Relaxed structures: Pd(111) on CaZrO3(001) (orthorhombic perovskite structure)

The metal film is strained to fit the substrate, and the learned potential PET-MAD placed it. DFT then relaxed the substrate's upper half and the film's two nearest planes, with the rest of the film rigid.

The substrate's slab alone (16 Ca, 48 O and 16 Zr atoms), relaxed in r2SCAN+rVV10:
80
Lattice="5.7553 7.9908 0 -5.7553 7.9908 0 0 0 29.7607" pbc="T T F"
O -0.847 3.932 5.5
O -0.846 8.054 5.5
O 4.909 8.054 5.5
O -0.847 11.922 5.5
O -3.099 5.993 5.687
O 2.657 5.993 5.687
Ca 0.3 5.993 6.01
Ca 0.3 13.984 6.01
Ca 0.242 1.998 6.229
Ca 0.242 9.988 6.229
Zr -2.593 4.067 6.335
Zr -2.593 7.918 6.335
Zr 3.162 7.918 6.335
O -3.128 9.988 6.313
O 2.628 9.988 6.313
Zr -2.593 12.058 6.335
O 1.221 4.354 7.431
O -4.534 7.632 7.431
O 1.221 7.632 7.431
O 1.221 12.345 7.431
O -1.828 4.357 8.133
O -1.828 7.628 8.133
O 3.927 7.628 8.133
O -1.828 12.348 8.133
O -0.276 1.998 8.465
O -0.276 9.988 8.465
Zr 0.062 3.992 9.065
Ca -3.182 5.993 9.084
Ca 2.573 5.993 9.084
Zr -5.693 7.994 9.065
Zr 0.063 7.994 9.065
Zr 0.062 11.983 9.065
Ca -2.555 9.988 9.221
Ca 3.201 9.988 9.221
O 0.223 5.993 9.667
O 0.223 13.984 9.667
O 1.729 3.535 10.206
O -4.026 8.452 10.206
O 1.729 8.452 10.206
O 1.729 11.525 10.206
O -1.16 3.496 10.775
O -1.16 8.489 10.775
O 4.596 8.489 10.775
O -1.16 11.487 10.775
O -2.636 5.993 11.332
O 3.119 5.993 11.332
Ca 0.329 1.998 11.775
Ca 0.329 9.988 11.775
Zr -2.806 3.987 11.929
Ca -0.295 5.993 11.925
Zr -2.806 7.999 11.929
Zr 2.949 7.999 11.929
Zr -2.806 11.978 11.929
Ca -0.295 13.984 11.925
O -3.151 9.989 12.541
O 2.605 9.989 12.541
O 1.059 4.358 12.864
O -4.696 7.627 12.864
O 1.059 7.627 12.864
O 1.059 12.349 12.864
O -1.641 4.352 13.559
O -1.641 7.634 13.559
O 4.115 7.634 13.559
O -1.641 12.343 13.559
O -0.237 1.997 14.689
Zr 0.298 4.066 14.662
Zr -5.457 7.919 14.662
Zr 0.298 7.92 14.662
O -0.237 9.988 14.689
Zr 0.298 12.057 14.662
Ca -2.623 9.988 14.77
Ca 3.133 9.988 14.77
Ca -2.565 5.993 14.979
Ca 3.19 5.993 14.979
O -0.209 5.993 15.306
O -0.209 13.984 15.306
O 2.046 3.934 15.495
O -3.709 8.052 15.495
O 2.046 8.052 15.495
O 2.046 11.925 15.495

The strained film alone (56 Pd atoms), relaxed in r2SCAN+rVV10:
56
Lattice="5.7553 7.9908 0 -5.7553 7.9908 0 0 0 29.7607" pbc="T T F"
Pd -0.242 0.45 17.73
Pd 0.169 3.304 17.73
Pd 2.636 4.445 17.73
Pd -1.886 5.016 17.73
Pd 0.581 6.158 17.73
Pd -3.942 6.729 17.73
Pd 3.047 7.299 17.73
Pd -1.475 7.87 17.73
Pd 0.992 9.012 17.73
Pd -3.53 9.582 17.73
Pd 3.458 10.153 17.73
Pd -1.064 10.724 17.73
Pd 1.403 11.866 17.73
Pd -0.653 13.578 17.73
Pd 0.55 1.776 19.991
Pd -1.505 3.489 19.991
Pd 0.961 4.63 19.991
Pd -3.561 5.201 19.991
Pd 3.428 5.772 19.991
Pd -1.094 6.343 19.991
Pd 1.372 7.484 19.991
Pd -3.15 8.055 19.991
Pd 3.839 8.626 19.991
Pd -0.683 9.196 19.991
Pd 1.783 10.338 19.991
Pd -2.739 10.909 19.991
Pd -0.272 12.05 19.991
Pd 0.139 14.904 19.991
Pd -1.098 1.969 22.22
Pd 1.368 3.11 22.22
Pd -0.687 4.823 22.22
Pd 1.779 5.964 22.22
Pd -2.743 6.535 22.22
Pd 4.246 7.106 22.22
Pd -0.276 7.677 22.22
Pd -4.798 8.247 22.22
Pd 2.19 8.818 22.22
Pd -2.332 9.389 22.22
Pd 0.135 10.53 22.22
Pd 2.601 11.672 22.22
Pd -1.921 12.243 22.22
Pd 0.546 13.384 22.22
Pd -0.139 3.301 24.466
Pd 2.327 4.442 24.466
Pd -2.195 5.013 24.466
Pd 0.272 6.155 24.466
Pd -4.25 6.725 24.466
Pd 2.738 7.296 24.466
Pd -1.784 7.867 24.466
Pd 5.205 8.438 24.466
Pd 0.683 9.008 24.466
Pd -3.839 9.579 24.466
Pd 3.149 10.15 24.466
Pd -1.373 10.721 24.466
Pd 1.094 11.862 24.466
Pd -0.961 13.575 24.466
